Relaxed surfaces of Ge3AsTe6 (P21/m)

Miller indices refer to the conventional cell with roughly a = 12.7 Å, b = 4.1 Å, c = 13.1 Å, beta = 118.8°. A slab's termination, or an adsorbate's site, needn't be the most stable one. Unless it was free, the lattice is the bulk crystal's, which may come from another functional.

A (31-2) slab (8 As, 24 Ge and 48 Te atoms), relaxed in r2SCAN+D4 with the first 34 atoms held:
80
Lattice="13.6739 0 0 4.0123 14.7151 0 0 0 25.9169" pbc="T T F"
As 6.556 0.528 10.954
Te 5.037 6.201 10.981
Te 8.397 4.315 11.207
Te 4.591 2.377 11.341
Ge 3.334 8.28 11.273
Te 7.214 10.032 11.334
Ge 7.818 7.058 11.378
Ge 11.075 5.087 11.636
Te 11.679 2.112 11.68
Ge 1.884 3.865 11.74
Te 14.302 9.768 11.672
Te 10.495 7.83 11.806
Te 13.855 5.944 12.032
As 12.336 11.617 12.059
Te 9.414 13.247 12.242
Ge 3.05 0.096 12.72
Te 0.542 1.883 12.937
Te 17.144 12.832 12.98
Ge 14.636 14.619 13.197
Te 8.273 1.468 13.675
As 5.35 3.098 13.858
Te 3.831 8.771 13.885
Te 7.191 6.885 14.111
Te 3.385 4.947 14.245
Ge 15.802 10.851 14.177
Te 6.008 12.603 14.237
Ge 6.612 9.629 14.281
Ge 9.869 7.657 14.539
Te 10.473 4.683 14.583
Ge 14.352 6.435 14.644
Te 13.096 12.338 14.576
Te 9.289 10.4 14.71
Te 12.649 8.514 14.936
As 11.13 14.187 14.963
Te 7.454 10.623 7.328
Te 6.715 4.632 7.425
Ge 4.19 8.73 7.588
Te 15.026 11.144 7.816
Te 9.41 1.586 8.153
Te 8.163 8.128 8.185
As 11.986 12.776 8.375
Te 9.874 14.404 8.434
Ge 5.798 6.892 8.477
Te 2.121 7.308 8.586
Ge 8.944 4.058 8.692
Te 17.148 14.222 8.713
Te 11.262 5.279 8.781
Ge 12.102 2.244 8.94
As 13.924 9.108 8.997
Ge 3.187 1.382 9.125
Te 1.352 3.28 9.149
Te 10.91 10.681 9.448
Ge 8.424 11.978 9.54
Te 4.744 10.208 9.968
Ge 15.788 12.287 10.115
Te 5.98 13.875 10.139
Te 13.316 13.685 10.654
Te 4.37 1.03 15.263
Te 11.706 0.84 15.778
Ge 1.898 2.429 15.802
Te 12.942 4.507 15.949
Ge 9.262 2.737 16.377
Te 6.777 4.034 16.469
Te 16.334 11.435 16.767
Ge 14.5 13.333 16.792
As 3.762 5.607 16.92
Ge 5.584 12.471 16.977
Te 6.424 9.436 17.135
Te 0.539 0.493 17.204
Ge 8.742 10.657 17.225
Te 15.566 7.407 17.33
Ge 11.888 7.823 17.44
Te 7.812 0.311 17.483
As 5.7 1.94 17.542
Te 9.523 6.587 17.732
Te 8.277 13.129 17.764
Te 2.66 3.571 18.101
Ge 13.496 5.985 18.329
Te 10.971 10.083 18.492
Te 10.233 4.092 18.589

A (21-2) slab (8 As, 24 Ge and 48 Te atoms), relaxed in r2SCAN+D4 with the first 34 atoms held:
80
Lattice="13.057 0 0 -6.3291 13.6883 0 0 0 26.8243" pbc="T T F"
Te 2.236 9.586 11.018
Te 11.283 2.558 11.153
Te 1.137 5.884 11.224
Ge -1.775 5.579 11.449
As 5.919 1.99 11.572
Te 8.478 5.342 11.624
Te 0.884 1.749 11.75
Te 5.844 11.94 11.805
Te -1.751 8.346 11.932
As 0.809 11.698 11.983
Ge 8.503 8.11 12.106
Te 5.591 7.805 12.331
Te -4.555 11.13 12.402
Te 4.492 4.103 12.537
Ge 10.178 0.417 12.731
Te 4.709 0.1 12.966
Ge 4.439 10.107 13.157
Ge 2.289 5.991 13.668
Te 8.348 2.31 13.859
Ge 2.879 1.992 14.093
Te 2.236 11.995 14.287
Te -1.774 4.967 14.422
Te 1.137 8.293 14.493
Ge -1.775 7.988 14.718
As 5.919 4.399 14.841
Te 8.478 7.752 14.893
Te 0.884 4.158 15.019
Te 12.173 0.661 15.074
Te -1.751 10.756 15.201
As 7.138 0.42 15.252
Ge -4.554 10.519 15.375
Te 5.591 10.214 15.6
Te -4.555 13.54 15.671
Te 4.492 6.512 15.806
Ge 2.511 1.258 7.302
Te 1.986 11.048 7.392
Te 4.611 13.563 7.351
Ge -3.062 10.995 7.464
Te 9 3.033 7.903
Te 0.672 3.244 7.956
Te 6.259 5.85 8.21
Te 2.908 7.148 8.187
Te 5.778 9.908 8.2
Te -4.924 12.811 8.37
As 0.249 12.939 8.373
Te -2.333 6.846 8.504
Ge 11.348 2.091 8.566
As 1.081 8.961 8.73
Te 8.666 8.972 8.69
Ge 8.667 5.351 9.035
Te 4.643 1.67 9.14
Ge 4.007 11.702 9.347
Ge 5.096 7.804 9.582
Te -1.355 11.299 9.64
Ge 2.204 3.604 10.309
Ge -3.17 13.369 10.561
Te 1.855 13.669 10.553
Te 4.873 2.429 16.272
Ge 9.898 2.729 16.263
Ge 4.524 12.494 16.516
Te 8.083 4.799 17.185
Ge 1.632 8.294 17.242
Ge 2.721 4.396 17.478
Te 8.413 0.739 17.684
Ge -1.94 10.746 17.789
Te -1.938 7.126 18.134
As 5.647 7.137 18.095
Ge 1.709 0.318 18.259
Te -3.996 9.251 18.32
As 6.479 3.159 18.451
Te -1.405 3.287 18.454
Te 0.95 6.189 18.625
Te 3.82 8.95 18.637
Te 0.469 10.247 18.615
Te 6.056 12.854 18.868
Te -2.272 13.065 18.921
Te 4.742 5.049 19.432
Ge 9.79 5.103 19.36
Ge 10.546 1.152 19.522
Te 2.117 2.534 19.473

A (012) slab (8 As, 24 Ge and 48 Te atoms), relaxed in r2SCAN+D4 with the first 30 atoms held:
80
Lattice="12.7068 0 0 -6.2033 13.9339 0 0 0 27.2434" pbc="T T F"
Te -0.236 4.911 11.267
As 5.05 4.924 11.277
Ge 5.269 8.854 11.597
Te -3.213 12.425 11.66
Ge 1.557 12.804 11.932
Te 2.887 2.473 12.018
Ge 10.638 2.519 12.051
Ge 8.573 6.681 12.537
Te 3.616 6.726 12.57
Ge -1.256 10.329 12.656
Te 3.513 10.709 12.928
Ge 1.234 0.346 12.991
As 1.453 4.276 13.311
Te 6.739 4.289 13.32
Te 8.882 1.076 13.514
Te 0.415 8.343 13.729
Te 7.298 8.593 13.908
Te 5.709 12.174 13.979
Te -0.115 12.424 14.158
Te -2.378 5.757 14.373
Te -0.236 2.544 14.567
As 5.05 2.557 14.576
Ge 5.269 6.487 14.897
Te -3.213 10.058 14.96
Ge 1.557 10.437 15.232
Te 2.887 0.106 15.318
Ge 10.638 0.152 15.35
Ge 8.573 4.314 15.837
Te 3.616 4.359 15.869
Ge -1.256 7.962 15.955
Te -4.741 12.541 7.189
Te -0.131 3.538 7.303
Te 5.358 2.879 7.777
Te -2.64 10.821 7.772
Te -0.112 7.696 7.891
Te 1.191 13.362 7.878
As 4.89 7.226 8.139
Te 3.231 1.13 8.235
Ge 5.864 11.289 8.438
Ge -1.386 5.372 8.647
Te 3.055 5.423 8.724
Te 4.171 13.319 9.119
Ge 7.146 1.643 9.23
Ge 8.557 9.024 9.242
Te 3.515 9.153 9.3
Ge -1.253 12.845 9.394
Ge 1.028 2.971 9.613
Te 9.079 3.241 9.894
As 1.5 7.247 9.896
Te 6.729 6.593 9.991
Te 0.314 10.717 10.444
Te 12.29 0.807 10.681
Te 7.251 10.868 10.752
Te -2.39 8.181 11.088
Te 5.835 0.833 11.326
Te 3.451 8.274 16.054
As 1.536 1.935 16.499
Ge -4.865 11.853 16.479
Te 6.887 1.844 16.567
Te 2.93 12.451 16.837
Te 7.016 6.092 17.166
Te 0.28 5.942 17.385
Te -0.125 10.243 17.447
Te 6.196 9.88 17.761
Te 12.542 0.228 18.046
Te 10.144 3.675 18.039
As 5.484 0.215 18.232
Ge 5.138 4.362 18.211
Ge 2.365 7.349 18.209
Te -3.086 7.943 18.28
Te -3.107 11.738 18.71
Ge 4.722 11.874 18.792
Ge 7.539 3.113 19.001
Te 3.57 1.719 19.275
Ge -1.616 5.913 19.405
Te 1.636 9.542 19.418
Te 3.869 6.102 19.847
Ge 8.078 9.67 19.773
As -4.429 13.729 19.819
Te 7.453 0.568 19.918

A (21-3) slab (8 As, 24 Ge and 48 Te atoms), relaxed in r2SCAN+D4 with the first 46 atoms held:
80
Lattice="13.6739 0 0 -3.6315 14.6369 0 0 0 30.2396" pbc="T T F"
As 8.365 5.884 11.932
Ge 4.859 4.077 12.136
Te 9.258 11.685 12.14
Ge 12.433 3.58 12.266
Te 4.402 10.61 12.262
As 8.927 1.774 12.469
Te 7.606 8.288 12.968
Ge 8.761 14.213 12.96
Te 1.02 7.919 13.187
Ge 1.622 10.894 13.162
Te 3.557 6.642 13.255
Te 2.248 13.627 13.338
Te 11.288 5.858 13.572
Te 7.21 4.352 13.748
Te -1.055 11.22 13.982
Te 3.804 2.291 14.133
Te 1.267 3.568 14.065
Ge -0.429 13.953 14.158
Te 10.892 1.922 14.352
Ge 6.105 10.635 14.361
As 9.571 8.436 14.851
Ge 6.065 6.63 15.055
Te -3.21 14.237 15.059
Ge -0.035 6.133 15.185
Te 5.608 13.162 15.181
As 10.133 4.326 15.388
Ge -0.075 2.128 15.879
Te 8.812 10.841 15.887
Te 2.226 10.471 16.106
Ge 2.828 13.446 16.081
Te 4.763 9.195 16.174
Te 7.085 1.542 16.257
Te -1.18 8.41 16.491
Te 8.416 6.905 16.668
Te 0.151 13.773 16.901
Te 2.473 6.12 16.984
Ge 4.408 1.869 17.077
Te 5.01 4.844 17.052
Te 12.098 4.475 17.271
Ge 7.311 13.187 17.28
As 10.777 10.989 17.77
Te 1.628 2.153 17.978
Ge 7.271 9.182 17.974
Te 10.446 1.078 18.1
Ge 1.171 8.685 18.104
As 11.339 6.879 18.307
Te 5.392 3.395 7.056
Ge 3.952 5.494 8.499
As 7.195 3.523 8.934
Ge 3.917 1.825 8.957
Te 2.559 8.032 9.488
Te -0.676 12.549 9.868
Te -0.708 5.238 9.964
Te 6.369 5.914 9.977
Te 2.699 3.93 10.194
Te -2.053 8.704 10.579
Te 6.084 1.866 10.683
Te 10.153 3.086 10.702
Ge 0.272 7.464 10.7
Te -0.081 0.999 10.987
Te 2.598 0.24 11.286
Ge 4.617 8.131 11.3
Ge -1.991 11.11 11.579
Ge 8.021 1.653 18.661
Ge 1.414 4.631 18.94
Te 3.432 12.523 18.954
Te 6.111 11.764 19.253
Ge 5.758 5.299 19.539
Te 9.55 9.677 19.537
Te -0.054 10.897 19.557
Te 8.083 4.058 19.661
Te 3.331 8.833 20.045
Te -0.339 6.848 20.263
Te 6.738 7.525 20.276
Te 6.706 0.213 20.372
Te 3.471 4.731 20.752
As -1.165 9.239 21.305
Ge 2.113 10.938 21.283
Ge 2.078 7.269 21.74
Te 0.638 9.367 23.184

A (212) slab (10 As, 30 Ge and 60 Te atoms), relaxed in r2SCAN+D4 with the first 37 atoms held:
100
Lattice="15.0806 0 0 -0.8528 15.2285 0 0 0 26.9721" pbc="T T F"
Te 0.986 12.908 11.157
Te 7.05 0.018 11.258
Ge 4.271 9.884 11.261
As 13.55 11.87 11.301
Te 1.698 9.135 11.616
As 9.426 12.512 11.574
Ge 3.625 14.497 11.613
Te 6.909 11.474 11.718
Ge 13.646 5.233 11.896
Te 7.44 4.316 12.218
Te 12.342 14.036 12.21
Te 10.497 1.439 12.259
Ge 0.6 0.22 12.377
Te 3.403 1.477 12.677
Te 3.158 5.388 12.742
Ge 5.961 6.645 13.041
Te 14.202 2.549 13.201
Te 11.144 5.425 13.159
Te 8.447 8.057 13.208
Ge 7.995 1.632 13.523
Te 13.88 10.62 13.701
Ge 2.084 7.596 13.805
As 11.363 9.582 13.845
Te 4.01 12.958 13.802
As 7.239 10.223 14.118
Te 14.591 6.847 14.16
Ge 1.437 12.209 14.157
Te 4.722 9.185 14.262
Ge 11.459 2.945 14.44
Te 5.253 2.027 14.762
Te 10.155 11.748 14.754
Te 7.457 14.38 14.803
Ge 12.641 13.16 14.921
Te 0.363 14.417 15.22
Te 0.971 3.099 15.286
Ge 3.774 4.357 15.585
Te 8.957 3.137 15.703
Te 11.683 8.995 7.012
Te 5.338 7.164 7.084
Te 14.285 9.808 7.149
Ge 5.782 4.738 7.195
Te 8.64 4.731 7.401
Te 7.867 10.063 7.758
Te 0.745 6.274 8.067
Ge 10.355 11.156 8.105
Te 4.417 0.747 8.165
Te 13.018 13.098 8.333
Te 8.948 2.154 8.424
Ge 12.242 6.229 8.495
As 0.413 14.057 8.797
Te 3.965 11.095 8.93
Ge 6.465 12.036 8.961
Ge 0.127 8.492 9.328
Te 9.226 13.942 9.296
Ge 6.491 1.73 9.367
Te 9.617 6.433 9.404
Te 0.506 1.168 9.672
Te 12.604 3.697 9.731
As 11.689 14.917 9.659
Ge 3.078 2.398 9.896
Te 5.645 4.151 10.01
Te 1.131 4.88 10.386
Te 5.543 7.615 10.447
Ge 7.96 9.066 10.478
Te 13.014 7.722 10.65
Te 10.741 10.425 10.712
Ge 10.202 3.947 11.039
Te 11.938 0.207 15.657
Te 6.397 5.665 15.852
Ge 4.999 14.612 16.017
Te 11.691 8.396 16.218
Ge 0.05 5.457 16.408
As 9.145 7.46 16.379
Te 1.803 10.796 16.451
As 5.214 7.973 16.615
Te 12.44 4.878 16.685
Te 2.717 6.939 16.721
Ge 14.207 9.944 16.688
Te 7.791 9.586 17.023
Ge 9.375 0.686 17.107
Te 2.226 14.942 17.328
Te 5.224 12.167 17.363
Ge 10.293 11.149 17.453
Te 13.034 12.193 17.57
Te 13.723 0.604 17.75
Ge 1.123 2.271 18.01
Te 6.893 0.732 18.341
Ge 12.634 2.888 18.427
Te 3.755 3.395 18.367
As 7.069 4.965 18.418
Ge 2.698 12.452 18.424
Te 9.134 13.443 18.481
Te -0.328 8.23 18.739
Te 9.305 6.329 18.77
Ge 12.948 6.308 19.123
As 3.137 5.787 19.162
Te 10.327 2.319 19.324
Ge 6.555 13.469 19.385
Te 14.623 4.029 19.742
Te 5.552 6.697 19.673

A (11-2) slab (6 As, 18 Ge and 36 Te atoms), relaxed in r2SCAN+D4 with the first 26 atoms held:
60
Lattice="13.3399 0 0 4.9586 12.7431 0 0 0 24.3796" pbc="T T F"
Ge 6.003 10.962 10.336
As 15.987 8.549 10.376
Te 5.377 0.672 10.628
Te 4.254 4.653 10.567
Ge 12.352 5.598 10.592
Ge 15.577 12.47 10.602
As 11.943 9.52 10.819
Ge 8.587 7.107 10.858
Ge 3.167 2.204 11.441
Te 14.025 3.816 12.115
Te 6.297 7.465 12.249
Te 13.309 7.749 12.225
Te 16.978 10.272 12.241
Te 11.933 1.906 12.349
Te 9.802 5.194 12.283
Te 9.716 9.571 12.39
Te 13.385 12.095 12.407
Te 7.057 12.379 12.383
Te 7.71 3.285 12.517
Ge 5.228 4.897 13.191
As 14.751 10.324 13.813
Ge 18.106 12.737 13.773
Ge 9.383 1.502 14.039
Te 3.018 6.429 14.004
Ge 11.116 7.374 14.029
Te 4.141 2.447 14.065
Te 3.98 2.055 7.023
Ge 13.565 3.963 7.225
Te 12.026 12.157 7.177
Ge 16.899 10.285 7.251
Ge 10.124 5.528 7.505
As 13.356 7.919 7.58
Ge 9.672 12.624 8.28
Te 8.047 10.628 8.508
Te 8.814 1.036 8.59
Te 1.757 2.214 8.633
Te 7.748 5.779 8.699
Te 17.7 12.401 8.722
Te 11.365 3.543 8.813
Te 14.598 5.987 8.816
Te 10.997 7.886 8.794
Te 4.677 8.307 8.754
Te 14.518 10.111 8.826
Ge 6.558 3.123 9.851
As 10.528 11.263 14.303
Ge 7.104 8.589 14.609
Ge 1.736 4.001 14.659
Te 8.242 10.816 15.526
Te 12.548 5.471 15.591
Te 12.044 9.705 15.802
Te 15.767 11.927 15.782
Te 7.313 1.158 15.875
Te 0.704 1.331 15.946
Te 10.482 3.635 15.933
Te 6.324 5.043 15.923
Te 8.449 6.799 15.923
Te 5.039 9.027 16.087
Ge 4.087 6.582 16.51
As 13.355 11.868 16.96
Ge 11.686 1.511 17.104

A (21-2) slab (8 As, 24 Ge and 48 Te atoms), relaxed in r2SCAN+D4 with the first 40 atoms held:
80
Lattice="13.057 0 0 -6.3291 13.6883 0 0 0 29.0851" pbc="T T F"
Ge 2.289 5.991 11.529
Te 8.348 2.31 11.72
Ge 2.879 1.992 11.955
Te 2.236 11.995 12.149
Te -1.774 4.967 12.284
Te 1.137 8.293 12.355
Ge -1.775 7.988 12.58
As 5.919 4.399 12.703
Te 8.478 7.752 12.754
Te 12.173 0.661 12.936
Te 0.884 4.158 12.88
As 7.138 0.42 13.114
Te -1.751 10.756 13.062
Ge -4.554 10.519 13.237
Te 5.591 10.214 13.461
Te -4.555 13.54 13.532
Te 4.492 6.512 13.668
Ge 10.178 2.827 13.862
Te 4.709 2.509 14.096
Ge 4.439 12.516 14.287
Ge 2.289 8.401 14.798
Te 8.348 4.719 14.989
Ge 2.879 4.402 15.223
Te 8.565 0.716 15.417
Te -1.774 7.377 15.553
Te 1.137 10.703 15.624
Ge -1.775 10.398 15.849
As 5.919 6.809 15.971
Te -4.579 10.161 16.023
Te 0.884 6.568 16.149
Te -0.884 3.07 16.205
Te -1.751 13.165 16.331
As 7.138 2.829 16.383
Ge -4.554 12.929 16.505
Te 5.591 12.624 16.73
Te 1.774 2.261 16.801
Te 4.492 8.922 16.936
Ge 10.178 5.236 17.131
Te 4.709 4.918 17.365
Ge 10.768 1.237 17.556
Te 4.861 1.67 7.077
Ge 2.809 3.256 8.147
Te 2 13.507 8.518
Te 11.145 2.298 8.594
Ge -3.084 13.101 8.724
Te 8.997 5.342 9.093
Te 0.741 5.645 9.148
As 6.109 1.935 9.313
Te 1.529 1.341 9.482
Te 5.69 12.086 9.536
Te 5.979 8.077 9.629
Ge -1.597 4.601 9.681
Te -2.475 9.167 9.756
As 0.669 11.907 10
Te -4.602 11.217 10.138
Ge 8.473 7.656 10.15
Te 4.545 4.029 10.272
Ge 10.271 0.415 10.431
Te -1.368 13.668 10.838
Ge 4.582 10.067 10.9
Te 8.096 7.249 18.247
Ge 2.146 10.85 18.185
Ge 2.786 6.814 18.654
Te 8.512 3.199 18.813
Te -1.727 9.7 18.947
Ge -1.745 13.261 18.935
As 6.059 9.009 19.086
Te -3.854 11.75 19.329
Ge 1.597 2.627 19.404
Te 1.037 8.831 19.549
Te 0.748 12.839 19.456
Te -1.529 5.887 19.603
As 6.948 5.293 19.772
Te 12.316 1.584 19.937
Te 4.06 1.886 19.992
Ge -3.246 7.816 20.361
Te 1.912 4.93 20.492
Te 4.728 7.41 20.567
Ge 10.248 3.973 20.938
Te 8.196 5.559 22.008

A (21-1) slab (8 As, 24 Ge and 48 Te atoms), relaxed in r2SCAN+D4 with the first 32 atoms held:
80
Lattice="13.5337 0 0 -5.2724 12.6165 0 0 0 27.9284" pbc="T T F"
Ge -3.959 9.86 11.363
Ge 3.846 4.424 11.468
Ge 4.415 8.192 11.675
Ge 12.22 2.757 11.781
Ge 9.078 0.18 11.858
Te 1.903 0.208 11.989
Te 5.602 2.145 12.053
Te 6.048 5.973 12.272
Te 6.861 9.869 12.324
Te 9.284 3.199 12.592
Te -0.919 5.47 12.61
As -0.622 8.761 13.167
As 10.102 5.671 13.398
Te -3.135 8.963 13.955
Te 0.196 11.234 13.973
Te 2.619 4.564 14.241
Te 3.432 8.46 14.293
Te 3.877 12.288 14.512
Te 12.849 1.609 14.576
Ge 5.675 1.636 14.707
Ge -2.74 11.676 14.784
Ge 5.065 6.241 14.89
Ge 5.634 10.008 15.097
Ge -0.095 4.573 15.203
Ge 10.296 1.996 15.28
Te 3.122 2.024 15.41
Te 6.821 3.961 15.475
Te 7.267 7.789 15.693
Te 8.079 11.685 15.746
Te 10.502 5.015 16.014
Te 0.3 7.286 16.032
As 0.596 10.578 16.589
Te 12.996 1.134 7.053
Te -2.195 7.404 7.245
Te 1.002 4.633 7.324
Te 1.951 8.446 7.28
Te 5.042 10.866 7.492
Ge -2.067 10.062 7.99
Ge 8.409 7.758 8.135
Te 3.654 0.993 8.305
Ge 1.395 2.275 8.4
Ge 2.48 10.879 8.358
Ge 10.926 0.511 8.594
Ge 2.554 6.304 8.561
Te 8.894 10.391 8.593
Te 8.487 1.619 8.693
Te 4.983 5.252 8.702
Te 5.656 8.009 8.861
Te 11.428 3.985 9.254
As -1.798 6.787 9.755
As 8.928 3.852 9.967
Te -0.966 9.549 10.527
Te 9.232 7.087 10.669
Ge 4.309 0.055 10.802
Te 1.284 2.941 10.938
Te 2.759 10.437 11.012
Te 2.073 6.724 11.099
Te 6.449 12.54 11.092
As -2.253 7.549 16.817
Te 6.78 0.353 17.371
Te -1.942 10.659 17.444
Te 4.381 9.538 17.719
Te 3.703 6.14 17.836
Te 0.492 3.724 17.895
Te 10.769 1.184 18.085
Ge 6.889 3.667 18.204
Ge 6.635 8.292 18.163
Ge 7.794 12.379 18.289
Ge 3.665 1.016 18.358
Ge 11.471 3.829 18.451
Ge 1.033 6.353 18.503
Te 4.308 3.685 19.091
Te 7.378 6.106 19.336
Te -2.055 7.131 19.425
Te 8.161 10.029 19.379
Te 1.255 9.458 19.589
Te 1.325 0.802 19.815
As -1.329 9.659 19.9
As 1.744 12.101 19.877
Te 4.74 0.286 20.785
